Relaxed structures from a DFT study of an adlayer of Cp on Co/Si-terminated CoSi(100)

They can include metastable forms and reference structures, such as a clean host or a free molecule. Learned potentials proposed many of the starting structures, and made any amorphous part.

A slab (C25Co64H25Si64), relaxed in rev-vdW-DF2 with the first 64 atoms held:
178
Lattice="12.4992 0 0 0 12.4992 0 0 0 25" pbc="T T F"
Co 0 2.219 6
Co 6.25 2.219 6
Co 3.125 5.344 6
Co 9.374 5.344 6
Co 0 8.469 6
Co 6.25 8.469 6
Co 3.125 11.594 6
Co 9.374 11.594 6
Si 0.983 0 6.055
Si 7.232 0 6.055
Si 4.107 3.125 6.055
Si 10.357 3.125 6.055
Si 0.983 6.25 6.055
Si 7.232 6.25 6.055
Si 4.107 9.374 6.055
Si 10.357 9.374 6.055
Si 4.687 0.58 6.874
Si 10.937 0.58 6.874
Co 2.468 1.562 6.929
Co 8.718 1.562 6.929
Si 1.562 3.704 6.874
Si 7.812 3.704 6.874
Co 5.593 4.687 6.929
Co 11.842 4.687 6.929
Si 4.687 6.829 6.874
Si 10.937 6.829 6.874
Co 2.468 7.812 6.929
Co 8.718 7.812 6.929
Si 1.562 9.954 6.874
Si 7.812 9.954 6.874
Co 5.593 10.937 6.929
Co 11.842 10.937 6.929
Co 4.687 2.468 8.21
Co 10.937 2.468 8.21
Co 1.562 5.593 8.21
Co 7.812 5.593 8.21
Co 4.687 8.718 8.21
Co 10.937 8.718 8.21
Co 1.562 11.842 8.21
Co 7.812 11.842 8.21
Si 0.58 1.562 8.264
Si 6.829 1.562 8.264
Si 3.704 4.687 8.264
Si 9.954 4.687 8.264
Si 0.58 7.812 8.264
Si 6.829 7.812 8.264
Si 3.704 10.937 8.264
Si 9.954 10.937 8.264
Co 5.344 0 9.139
Co 11.594 0 9.139
Si 3.125 0.983 9.084
Si 9.374 0.983 9.084
Co 2.219 3.125 9.139
Co 8.469 3.125 9.139
Si 0 4.107 9.084
Si 6.25 4.107 9.084
Co 5.344 6.25 9.139
Co 11.594 6.25 9.139
Si 3.125 7.232 9.084
Si 9.374 7.232 9.084
Co 2.219 9.374 9.139
Co 8.469 9.374 9.139
Si 0 10.357 9.084
Si 6.25 10.357 9.084
Co 0.01 2.238 10.421
Co 6.276 2.232 10.423
Co 3.14 5.335 10.423
Co 9.389 5.34 10.418
Co 0.021 8.477 10.41
Co 6.262 8.467 10.416
Co 3.148 11.604 10.418
Co 9.39 11.601 10.41
Si 0.984 0.008 10.476
Si 4.116 3.134 10.476
Si 10.357 3.117 10.52
Si 0.981 6.23 10.495
Si 7.225 6.232 10.504
Si 4.12 9.373 10.48
Si 10.355 9.375 10.466
Si 7.237 12.497 10.5
Si 4.731 0.564 11.303
Co 8.742 1.516 11.336
Co 2.463 1.558 11.308
Si 7.826 3.684 11.303
Si 4.709 6.799 11.336
Si 10.947 6.808 11.313
Co 2.475 7.779 11.287
Co 8.713 7.761 11.313
Si 1.585 9.942 11.285
Si 7.802 9.938 11.287
Co 11.856 10.932 11.316
Si 10.95 0.553 11.354
Si 1.568 3.67 11.358
Co 5.607 4.664 11.379
Co 11.847 4.67 11.377
Co 5.611 10.92 11.351
Co 10.956 8.726 12.527
Co 10.988 2.436 12.622
Co 4.733 2.467 12.558
Co 1.595 5.567 12.615
Co 7.85 5.584 12.613
Co 4.716 8.718 12.569
Co 7.84 11.842 12.598
Co 1.618 11.856 12.582
Si 0.582 1.52 12.831
Si 3.71 4.623 12.804
Si 0.609 7.793 12.815
Si 3.747 10.898 12.795
Si 9.961 10.941 12.768
Si 6.846 1.539 12.853
Si 9.992 4.683 12.865
Si 6.826 7.78 12.869
Co 8.482 9.318 13.32
Si 3.236 0.884 13.376
Co 8.512 3.065 13.359
Si 3.174 7.19 13.425
Co 2.232 9.318 13.393
Si 0.123 10.24 13.42
Co 11.627 6.225 13.475
Si 9.434 7.187 13.515
Co 5.323 12.422 13.54
Si 9.447 0.939 13.635
Co 2.289 2.934 13.566
Si 6.401 4.008 13.609
Co 5.307 6.179 13.551
Si 6.354 10.245 13.633
Co 11.64 12.308 13.584
Si 0.076 4.089 13.65
H 1.015 1.438 15.328
C 1.249 2.503 15.317
H 3.839 4.875 15.269
C 4.897 5.1 15.331
H 10.326 10.755 15.263
C 10.552 11.816 15.336
C 10.833 6.244 15.434
C 9.603 7.071 15.545
C 5.88 11.875 15.492
C 9.457 0.314 15.571
C 0.167 3.518 15.583
C 5.91 4.027 15.566
C 11.934 7.131 15.58
C 5.908 10.375 15.598
H 6.734 0.009 15.714
H 10.813 5.187 15.692
H 0.477 6.844 15.692
C 4.541 12.303 15.663
H 5.581 3.011 15.819
C 2.456 3.051 15.822
H 11.659 3.157 15.809
C 5.417 6.309 15.844
H 8.462 12.417 15.786
H 8.677 6.625 15.896
C 11.424 8.432 15.934
C 11.721 12.328 15.946
H 4.272 0.815 15.964
H 3.379 2.497 15.972
H 4.838 7.212 16.01
C 10.047 8.383 15.976
C 4.53 10.02 15.963
C 3.735 11.13 15.974
H 4.175 9.004 16.122
H 0.144 11.767 16.098
H 9.371 9.204 16.22
H 12.045 9.298 16.158
H 6.727 9.902 16.158
H 2.659 11.143 16.153
C 6.937 4.669 16.392
C 10.031 1.284 16.503
C 0.788 4.477 16.494
C 6.645 6.001 16.536
C 2.131 4.24 16.581
C 11.357 1.002 16.701
H 7.829 4.164 16.763
H 9.487 2.135 16.913
H 0.259 5.273 17.008
H 7.219 6.729 17.107
H 2.841 4.82 17.169
H 12.045 1.572 17.323

A slab (C25Co64H25Si64), relaxed in rev-vdW-DF2 with the first 64 atoms held:
178
Lattice="12.4992 0 0 0 12.4992 0 0 0 25" pbc="T T F"
Co 0 2.219 6
Co 6.25 2.219 6
Co 3.125 5.344 6
Co 9.374 5.344 6
Co 0 8.469 6
Co 6.25 8.469 6
Co 3.125 11.594 6
Co 9.374 11.594 6
Si 0.983 0 6.055
Si 7.232 0 6.055
Si 4.107 3.125 6.055
Si 10.357 3.125 6.055
Si 0.983 6.25 6.055
Si 7.232 6.25 6.055
Si 4.107 9.374 6.055
Si 10.357 9.374 6.055
Si 4.687 0.58 6.874
Si 10.937 0.58 6.874
Co 2.468 1.562 6.929
Co 8.718 1.562 6.929
Si 1.562 3.704 6.874
Si 7.812 3.704 6.874
Co 5.593 4.687 6.929
Co 11.842 4.687 6.929
Si 4.687 6.829 6.874
Si 10.937 6.829 6.874
Co 2.468 7.812 6.929
Co 8.718 7.812 6.929
Si 1.562 9.954 6.874
Si 7.812 9.954 6.874
Co 5.593 10.937 6.929
Co 11.842 10.937 6.929
Co 4.687 2.468 8.21
Co 10.937 2.468 8.21
Co 1.562 5.593 8.21
Co 7.812 5.593 8.21
Co 4.687 8.718 8.21
Co 10.937 8.718 8.21
Co 1.562 11.842 8.21
Co 7.812 11.842 8.21
Si 0.58 1.562 8.264
Si 6.829 1.562 8.264
Si 3.704 4.687 8.264
Si 9.954 4.687 8.264
Si 0.58 7.812 8.264
Si 6.829 7.812 8.264
Si 3.704 10.937 8.264
Si 9.954 10.937 8.264
Co 5.344 0 9.139
Co 11.594 0 9.139
Si 3.125 0.983 9.084
Si 9.374 0.983 9.084
Co 2.219 3.125 9.139
Co 8.469 3.125 9.139
Si 0 4.107 9.084
Si 6.25 4.107 9.084
Co 5.344 6.25 9.139
Co 11.594 6.25 9.139
Si 3.125 7.232 9.084
Si 9.374 7.232 9.084
Co 2.219 9.374 9.139
Co 8.469 9.374 9.139
Si 0 10.357 9.084
Si 6.25 10.357 9.084
Co 0.02 2.224 10.418
Co 6.258 2.224 10.423
Co 3.146 5.343 10.414
Co 9.389 5.352 10.417
Co 0.018 8.48 10.419
Co 6.262 8.466 10.417
Co 3.144 11.609 10.43
Co 9.402 11.6 10.406
Si 0.992 0.007 10.491
Si 4.107 3.11 10.499
Si 10.36 3.117 10.485
Si 0.988 6.256 10.475
Si 7.231 6.255 10.493
Si 4.108 9.361 10.494
Si 10.361 9.367 10.489
Si 7.231 12.496 10.482
Si 4.717 0.557 11.335
Si 10.956 0.552 11.338
Co 8.726 1.527 11.308
Si 1.589 3.68 11.318
Si 7.82 3.705 11.279
Co 5.605 4.675 11.335
Co 11.842 4.688 11.316
Si 4.697 6.793 11.347
Si 10.956 6.807 11.343
Co 2.471 7.778 11.317
Co 8.729 7.771 11.324
Si 1.572 9.948 11.293
Si 7.821 9.934 11.273
Co 5.611 10.889 11.344
Co 11.851 10.931 11.337
Co 2.484 1.536 11.38
Co 4.71 2.473 12.618
Co 10.965 2.45 12.582
Co 1.609 5.61 12.56
Co 7.873 5.63 12.602
Co 4.706 8.676 12.575
Co 10.968 8.695 12.582
Co 7.878 11.844 12.553
Co 1.613 11.862 12.601
Si 0.581 1.504 12.801
Si 3.702 4.654 12.793
Si 9.986 4.691 12.82
Si 3.73 10.935 12.821
Si 9.988 10.934 12.808
Si 6.851 1.536 12.851
Si 0.598 7.768 12.865
Si 6.828 7.79 12.87
Co 8.47 3.1 13.333
Co 8.501 9.333 13.323
Si 0.076 4.02 13.398
Si 6.375 4.017 13.441
Co 2.217 9.342 13.364
Co 5.413 12.401 13.421
Si 9.423 0.957 13.522
Co 2.183 3.07 13.526
Si 0.109 10.268 13.46
Si 6.409 10.273 13.531
Si 3.285 0.913 13.639
Co 5.379 6.098 13.558
Co 11.656 6.093 13.564
Si 3.178 7.217 13.588
Si 9.432 7.216 13.592
Co 11.621 12.356 13.589
H 0.701 1.755 15.228
C 1.746 2.019 15.304
H 4.162 4.645 15.278
C 4.327 5.715 15.335
C 10.654 5.896 15.427
H 5.108 9.494 15.401
C 10.471 12.142 15.43
C 9.383 0.665 15.488
C 3.182 6.659 15.537
C 5.931 10.213 15.47
H 10.259 11.075 15.476
C 2.772 0.97 15.591
H 10.432 4.839 15.574
C 9.6 6.954 15.583
H 4.68 12.085 15.568
H 8.36 0.357 15.703
H 2.184 6.254 15.722
C 11.913 6.505 15.676
C 2.217 3.251 15.81
C 5.614 11.593 15.835
C 11.649 0.261 15.9
H 0.316 5.951 15.925
C 5.465 6.301 15.935
H 2.433 12.463 15.875
H 1.596 4.131 15.969
H 8.63 6.675 16.012
H 6.419 5.795 16.083
C 11.672 7.871 16.107
C 10.329 8.12 16.106
H 0.069 12.232 16.148
C 9.97 1.811 16.17
H 7.624 8.905 16.189
C 7.131 9.875 16.224
H 9.862 9.076 16.339
C 11.304 1.585 16.383
C 3.749 1.657 16.447
H 9.427 2.73 16.397
C 3.703 7.691 16.424
H 12.454 8.587 16.363
C 3.436 2.981 16.549
C 5.045 7.483 16.635
C 6.578 12.037 16.724
H 11.999 2.286 16.842
H 3.119 8.532 16.802
H 4.612 1.189 16.907
C 7.513 10.976 16.96
H 3.998 3.715 17.124
H 6.636 0.529 17.175
H 5.693 8.115 17.236
H 8.392 11.05 17.6

A slab (C25Co64H25Si64), relaxed in rev-vdW-DF2 with the first 64 atoms held:
178
Lattice="12.4992 0 0 0 12.4992 0 0 0 25" pbc="T T F"
Co 0 2.219 6
Co 6.25 2.219 6
Co 3.125 5.344 6
Co 9.374 5.344 6
Co 0 8.469 6
Co 6.25 8.469 6
Co 3.125 11.594 6
Co 9.374 11.594 6
Si 0.983 0 6.055
Si 7.232 0 6.055
Si 4.107 3.125 6.055
Si 10.357 3.125 6.055
Si 0.983 6.25 6.055
Si 7.232 6.25 6.055
Si 4.107 9.374 6.055
Si 10.357 9.374 6.055
Si 4.687 0.58 6.874
Si 10.937 0.58 6.874
Co 2.468 1.562 6.929
Co 8.718 1.562 6.929
Si 1.562 3.704 6.874
Si 7.812 3.704 6.874
Co 5.593 4.687 6.929
Co 11.842 4.687 6.929
Si 4.687 6.829 6.874
Si 10.937 6.829 6.874
Co 2.468 7.812 6.929
Co 8.718 7.812 6.929
Si 1.562 9.954 6.874
Si 7.812 9.954 6.874
Co 5.593 10.937 6.929
Co 11.842 10.937 6.929
Co 4.687 2.468 8.21
Co 10.937 2.468 8.21
Co 1.562 5.593 8.21
Co 7.812 5.593 8.21
Co 4.687 8.718 8.21
Co 10.937 8.718 8.21
Co 1.562 11.842 8.21
Co 7.812 11.842 8.21
Si 0.58 1.562 8.264
Si 6.829 1.562 8.264
Si 3.704 4.687 8.264
Si 9.954 4.687 8.264
Si 0.58 7.812 8.264
Si 6.829 7.812 8.264
Si 3.704 10.937 8.264
Si 9.954 10.937 8.264
Co 5.344 0 9.139
Co 11.594 0 9.139
Si 3.125 0.983 9.084
Si 9.374 0.983 9.084
Co 2.219 3.125 9.139
Co 8.469 3.125 9.139
Si 0 4.107 9.084
Si 6.25 4.107 9.084
Co 5.344 6.25 9.139
Co 11.594 6.25 9.139
Si 3.125 7.232 9.084
Si 9.374 7.232 9.084
Co 2.219 9.374 9.139
Co 8.469 9.374 9.139
Si 0 10.357 9.084
Si 6.25 10.357 9.084
Co 0.004 2.218 10.413
Co 6.269 2.22 10.414
Co 3.139 5.351 10.411
Co 9.396 5.355 10.421
Co 0.021 8.48 10.424
Co 6.264 8.488 10.424
Co 3.152 11.591 10.418
Co 9.387 11.59 10.423
Si 0.983 -0.001 10.482
Si 4.108 3.119 10.47
Si 10.358 3.114 10.493
Si 0.989 6.257 10.489
Si 7.234 6.257 10.482
Si 4.117 9.369 10.518
Si 10.359 9.385 10.475
Si 7.232 12.478 10.505
Si 10.944 0.543 11.347
Si 4.698 0.561 11.325
Co 2.465 1.527 11.302
Co 8.726 1.51 11.324
Si 1.549 3.699 11.278
Si 7.83 3.698 11.275
Co 5.607 4.68 11.309
Co 11.851 4.682 11.323
Si 10.984 6.811 11.311
Co 2.49 7.776 11.328
Co 8.718 7.803 11.314
Si 1.587 9.939 11.288
Co 11.85 10.929 11.333
Si 4.699 6.805 11.355
Si 7.823 9.92 11.369
Co 5.605 10.926 11.388
Co 4.695 2.475 12.547
Co 10.948 2.439 12.588
Co 1.606 5.621 12.591
Co 7.875 5.62 12.596
Co 4.731 8.692 12.626
Co 10.98 8.722 12.564
Co 7.852 11.812 12.624
Co 1.623 11.857 12.577
Si 0.577 1.523 12.845
Si 6.844 1.532 12.823
Si 3.717 4.684 12.758
Si 6.825 7.775 12.831
Si 10.013 4.639 12.853
Si 0.607 7.762 12.87
Si 3.75 10.924 12.863
Si 9.954 10.888 12.859
Co 2.196 3.092 13.331
Co 8.463 3.087 13.338
Si 6.365 3.995 13.409
Si 9.504 7.125 13.372
Co 2.221 9.338 13.372
Si 0.13 10.254 13.425
Si 3.151 0.958 13.527
Si 0.1 4.036 13.473
Co 11.66 12.325 13.533
Co 5.35 12.473 13.512
Si 9.417 0.937 13.59
Co 5.379 6.054 13.579
Co 11.6 6.123 13.575
Si 3.196 7.219 13.625
Co 8.55 9.166 13.587
Si 6.33 10.348 13.673
H 4.015 4.487 15.239
C 4.253 5.547 15.314
H 7.202 7.656 15.289
C 7.472 8.713 15.312
C 10.717 12.173 15.408
C 3.167 6.558 15.526
C 4.476 12.423 15.454
C 11.974 0.287 15.637
C 9.66 0.729 15.57
C 3.24 0.755 15.56
C 5.575 0.812 15.609
C 11.186 6.337 15.619
C 6.417 9.752 15.591
H 10.502 11.118 15.562
H 6.611 0.517 15.746
H 2.142 6.204 15.693
H 10.086 6.323 15.704
H 11.639 8.563 15.706
H 4.461 11.365 15.704
H 5.404 9.403 15.816
H 2.311 0.318 15.933
C 5.419 6.04 15.947
C 8.688 9.19 15.864
H 0.388 12.236 15.853
H 8.712 0.453 16.041
C 3.689 2.067 16.005
C 5.063 2.114 15.967
H 9.576 8.584 16.028
C 11.735 1.656 16.058
C 10.391 1.905 16.062
H 6.332 5.468 16.114
C 11.868 7.559 16.059
H 3.014 2.892 16.241
H 5.684 2.983 16.183
H 0.026 2.364 16.309
H 9.908 2.856 16.287
H 11.51 4.226 16.366
C 11.837 5.259 16.386
C 3.745 7.527 16.454
C 7.06 10.666 16.537
C 8.389 10.365 16.649
C 5.062 7.224 16.683
H 3.213 8.4 16.835
C 0.333 7.228 16.979
H 6.549 11.465 17.066
C 0.317 5.799 17.183
H 5.749 7.789 17.312
H 9.107 10.891 17.277
H 1.008 7.926 17.473
H 0.978 5.252 17.856

A slab (C25Co64H25Si64), relaxed in rev-vdW-DF2 with the first 64 atoms held:
178
Lattice="12.4992 0 0 0 12.4992 0 0 0 25" pbc="T T F"
Co 0 2.219 6
Co 6.25 2.219 6
Co 3.125 5.344 6
Co 9.374 5.344 6
Co 0 8.469 6
Co 6.25 8.469 6
Co 3.125 11.594 6
Co 9.374 11.594 6
Si 0.983 0 6.055
Si 7.232 0 6.055
Si 4.107 3.125 6.055
Si 10.357 3.125 6.055
Si 0.983 6.25 6.055
Si 7.232 6.25 6.055
Si 4.107 9.374 6.055
Si 10.357 9.374 6.055
Si 4.687 0.58 6.874
Si 10.937 0.58 6.874
Co 2.468 1.562 6.929
Co 8.718 1.562 6.929
Si 1.562 3.704 6.874
Si 7.812 3.704 6.874
Co 5.593 4.687 6.929
Co 11.842 4.687 6.929
Si 4.687 6.829 6.874
Si 10.937 6.829 6.874
Co 2.468 7.812 6.929
Co 8.718 7.812 6.929
Si 1.562 9.954 6.874
Si 7.812 9.954 6.874
Co 5.593 10.937 6.929
Co 11.842 10.937 6.929
Co 4.687 2.468 8.21
Co 10.937 2.468 8.21
Co 1.562 5.593 8.21
Co 7.812 5.593 8.21
Co 4.687 8.718 8.21
Co 10.937 8.718 8.21
Co 1.562 11.842 8.21
Co 7.812 11.842 8.21
Si 0.58 1.562 8.264
Si 6.829 1.562 8.264
Si 3.704 4.687 8.264
Si 9.954 4.687 8.264
Si 0.58 7.812 8.264
Si 6.829 7.812 8.264
Si 3.704 10.937 8.264
Si 9.954 10.937 8.264
Co 5.344 0 9.139
Co 11.594 0 9.139
Si 3.125 0.983 9.084
Si 9.374 0.983 9.084
Co 2.219 3.125 9.139
Co 8.469 3.125 9.139
Si 0 4.107 9.084
Si 6.25 4.107 9.084
Co 5.344 6.25 9.139
Co 11.594 6.25 9.139
Si 3.125 7.232 9.084
Si 9.374 7.232 9.084
Co 2.219 9.374 9.139
Co 8.469 9.374 9.139
Si 0 10.357 9.084
Si 6.25 10.357 9.084
Co 0.014 2.237 10.422
Co 6.275 2.235 10.422
Co 3.141 5.337 10.425
Co 9.388 5.342 10.419
Co 0.02 8.476 10.412
Co 6.256 8.462 10.421
Co 3.144 11.602 10.42
Co 9.397 11.601 10.406
Si 0.985 0.005 10.479
Si 7.24 0.001 10.482
Si 4.115 3.135 10.479
Si 10.36 3.12 10.517
Si 0.981 6.231 10.497
Si 7.222 6.235 10.508
Si 4.118 9.37 10.49
Si 10.356 9.371 10.468
Si 4.73 0.562 11.3
Co 8.745 1.521 11.323
Co 2.469 1.55 11.313
Si 7.825 3.692 11.298
Si 4.708 6.81 11.344
Si 10.945 6.807 11.317
Co 2.478 7.782 11.289
Co 8.712 7.76 11.315
Si 1.581 9.942 11.291
Si 7.802 9.933 11.28
Co 5.612 10.92 11.327
Co 11.856 10.932 11.318
Si 10.953 0.555 11.351
Si 1.569 3.666 11.363
Co 5.604 4.668 11.383
Co 11.847 4.67 11.379
Co 10.951 8.723 12.534
Co 10.992 2.439 12.618
Co 4.737 2.468 12.56
Co 1.594 5.566 12.616
Co 7.846 5.589 12.618
Co 4.723 8.742 12.606
Co 1.612 11.852 12.591
Co 7.863 11.852 12.564
Si 0.579 1.514 12.829
Si 6.852 1.535 12.834
Si 3.705 4.615 12.804
Si 0.603 7.795 12.815
Si 3.744 10.896 12.822
Si 9.967 10.935 12.757
Si 9.992 4.689 12.866
Si 6.825 7.776 12.892
Co 8.515 3.071 13.345
Co 8.477 9.321 13.32
Si 3.256 0.875 13.377
Si 3.165 7.194 13.425
Co 2.222 9.317 13.401
Si 0.113 10.246 13.434
Co 11.627 6.223 13.483
Si 9.428 7.188 13.531
Co 5.346 12.392 13.486
Si 9.442 0.951 13.606
Co 2.288 2.91 13.57
Si 6.406 4.003 13.608
Co 5.282 6.18 13.559
Si 6.387 10.3 13.57
Co 11.613 12.31 13.6
Si 0.083 4.09 13.656
H 3.81 4.737 15.224
H 0.946 1.402 15.295
C 1.229 2.456 15.31
C 4.851 5.032 15.291
H 10.201 10.789 15.253
C 10.44 11.847 15.342
C 10.84 6.226 15.446
C 9.361 0.372 15.548
C 0.188 3.512 15.582
C 5.924 4.026 15.553
C 9.605 7.046 15.564
C 11.937 7.119 15.59
C 5.409 12.046 15.639
H 8.331 0.042 15.718
H 10.829 5.169 15.704
H 0.482 6.836 15.697
C 6.181 10.793 15.717
H 5.854 0.537 15.779
C 2.455 2.932 15.838
H 5.639 3.008 15.849
H 11.673 3.18 15.823
C 5.278 6.284 15.786
H 8.683 6.596 15.922
C 11.421 8.417 15.949
H 7.254 10.774 15.916
H 3.348 2.326 15.986
H 4.602 7.112 15.984
C 10.046 8.36 15.998
C 4.085 11.704 16.024
C 11.611 12.339 15.965
H 0.019 11.76 16.137
H 3.249 12.403 16.09
H 12.037 9.288 16.168
C 5.289 9.777 16.154
H 5.573 8.739 16.288
H 9.367 9.176 16.25
C 4.006 10.325 16.288
C 6.906 4.758 16.367
C 9.946 1.342 16.47
C 0.851 4.439 16.499
C 6.531 6.069 16.481
H 3.099 9.777 16.545
C 2.177 4.129 16.606
C 11.263 1.033 16.695
H 7.833 4.322 16.743
H 9.416 2.212 16.859
H 0.358 5.263 17.008
H 7.072 6.847 17.02
H 2.909 4.67 17.206
H 11.954 1.595 17.319

A slab (C30Co64H30Si64), relaxed in rev-vdW-DF2 with the first 64 atoms held:
188
Lattice="12.4992 0 0 0 12.4992 0 0 0 25" pbc="T T F"
Co 0 2.219 6
Co 6.25 2.219 6
Co 3.125 5.344 6
Co 9.374 5.344 6
Co 0 8.469 6
Co 6.25 8.469 6
Co 3.125 11.594 6
Co 9.374 11.594 6
Si 0.983 0 6.055
Si 7.232 0 6.055
Si 4.107 3.125 6.055
Si 10.357 3.125 6.055
Si 0.983 6.25 6.055
Si 7.232 6.25 6.055
Si 4.107 9.374 6.055
Si 10.357 9.374 6.055
Si 4.687 0.58 6.874
Si 10.937 0.58 6.874
Co 2.468 1.562 6.929
Co 8.718 1.562 6.929
Si 1.562 3.704 6.874
Si 7.812 3.704 6.874
Co 5.593 4.687 6.929
Co 11.842 4.687 6.929
Si 4.687 6.829 6.874
Si 10.937 6.829 6.874
Co 2.468 7.812 6.929
Co 8.718 7.812 6.929
Si 1.562 9.954 6.874
Si 7.812 9.954 6.874
Co 5.593 10.937 6.929
Co 11.842 10.937 6.929
Co 4.687 2.468 8.21
Co 10.937 2.468 8.21
Co 1.562 5.593 8.21
Co 7.812 5.593 8.21
Co 4.687 8.718 8.21
Co 10.937 8.718 8.21
Co 1.562 11.842 8.21
Co 7.812 11.842 8.21
Si 0.58 1.562 8.264
Si 6.829 1.562 8.264
Si 3.704 4.687 8.264
Si 9.954 4.687 8.264
Si 0.58 7.812 8.264
Si 6.829 7.812 8.264
Si 3.704 10.937 8.264
Si 9.954 10.937 8.264
Co 5.344 0 9.139
Co 11.594 0 9.139
Si 3.125 0.983 9.084
Si 9.374 0.983 9.084
Co 2.219 3.125 9.139
Co 8.469 3.125 9.139
Si 0 4.107 9.084
Si 6.25 4.107 9.084
Co 5.344 6.25 9.139
Co 11.594 6.25 9.139
Si 3.125 7.232 9.084
Si 9.374 7.232 9.084
Co 2.219 9.374 9.139
Co 8.469 9.374 9.139
Si 0 10.357 9.084
Si 6.25 10.357 9.084
Co 0.012 2.217 10.419
Co 6.262 2.217 10.419
Co 3.147 5.349 10.411
Co 9.397 5.349 10.411
Co 0.023 8.486 10.416
Co 6.272 8.486 10.416
Co 3.139 11.598 10.421
Co 9.389 11.598 10.421
Si 4.108 3.108 10.488
Si 10.357 3.108 10.488
Si 0.991 6.246 10.467
Si 7.24 6.246 10.467
Si 4.118 9.39 10.484
Si 10.367 9.39 10.484
Si 0.975 12.483 10.512
Si 7.225 12.483 10.512
Si 4.695 0.544 11.347
Si 10.944 0.544 11.347
Co 2.46 1.514 11.336
Co 8.71 1.514 11.336
Si 1.567 3.686 11.281
Si 7.817 3.686 11.281
Co 5.607 4.657 11.334
Co 11.856 4.657 11.334
Si 4.729 6.815 11.304
Si 10.978 6.815 11.304
Co 2.487 7.806 11.299
Co 8.737 7.806 11.299
Si 1.576 9.928 11.354
Si 7.826 9.928 11.354
Co 5.602 10.922 11.365
Co 11.852 10.922 11.365
Co 4.698 2.443 12.572
Co 10.947 2.443 12.572
Co 1.609 5.617 12.561
Co 7.858 5.617 12.561
Co 4.757 8.745 12.58
Co 11.007 8.745 12.58
Co 1.594 11.808 12.619
Co 7.843 11.808 12.619
Si 3.727 4.658 12.783
Si 9.977 4.658 12.783
Si 0.599 7.784 12.773
Si 6.848 7.784 12.773
Si 3.716 10.902 12.846
Si 9.966 10.902 12.846
Si 0.573 1.549 12.877
Si 6.823 1.549 12.877
Co 2.217 3.097 13.351
Co 8.466 3.097 13.351
Si 3.257 7.128 13.366
Si 9.506 7.128 13.366
Si 0.128 4.064 13.52
Si 6.378 4.064 13.52
Co 5.348 6.166 13.472
Co 11.597 6.166 13.472
Co 2.297 9.191 13.546
Co 8.546 9.191 13.546
Co 5.364 12.393 13.533
Co 11.613 12.393 13.533
Si 3.15 0.957 13.591
Si 9.399 0.957 13.591
Si 0.104 10.281 13.677
Si 6.354 10.281 13.677
H 1.094 7.523 15.185
H 7.344 7.522 15.185
C 1.285 8.594 15.237
C 7.535 8.594 15.237
C 4.363 12.089 15.339
C 10.612 12.089 15.339
H 5.029 3.611 15.425
H 11.279 3.611 15.426
C 5.758 4.428 15.449
C 12.007 4.428 15.449
H 4.205 11.018 15.459
H 10.454 11.018 15.459
C 3.226 0.55 15.567
C 9.476 0.55 15.567
C 0.149 9.509 15.611
C 6.399 9.509 15.611
C 5.556 0.292 15.671
C 11.806 0.292 15.671
H 5.407 9.063 15.75
H 11.657 9.063 15.75
C 5.222 5.772 15.766
C 11.471 5.772 15.766
H 4.153 5.985 15.78
H 10.402 5.985 15.78
C 2.461 9.122 15.84
C 8.71 9.122 15.84
H 0.288 12.342 15.779
H 6.537 12.343 15.779
H 2.258 0.156 15.887
H 8.508 0.156 15.887
H 3.4 8.578 15.932
H 9.65 8.578 15.932
H 1.428 3.459 16.122
H 7.678 3.459 16.121
C 0.753 4.314 16.186
C 7.003 4.313 16.186
C 5.188 1.519 16.325
C 11.437 1.518 16.325
C 3.827 1.667 16.297
C 10.077 1.667 16.297
H 3.272 2.52 16.688
H 9.521 2.52 16.688
C 6.132 6.366 16.653
C 12.381 6.367 16.653
C 2.065 10.171 16.743
C 8.314 10.171 16.743
C 0.704 10.344 16.673
C 6.953 10.344 16.673
H 5.897 2.205 16.778
H 12.146 2.205 16.778
C 7.243 5.506 16.85
C 0.993 5.506 16.85
H 5.988 7.319 17.162
H 12.237 7.319 17.162
H 0.123 11.01 17.307
H 6.372 11.01 17.307
H 1.878 5.744 17.44
H 8.128 5.744 17.44
H 2.74 10.709 17.409
H 8.989 10.709 17.409
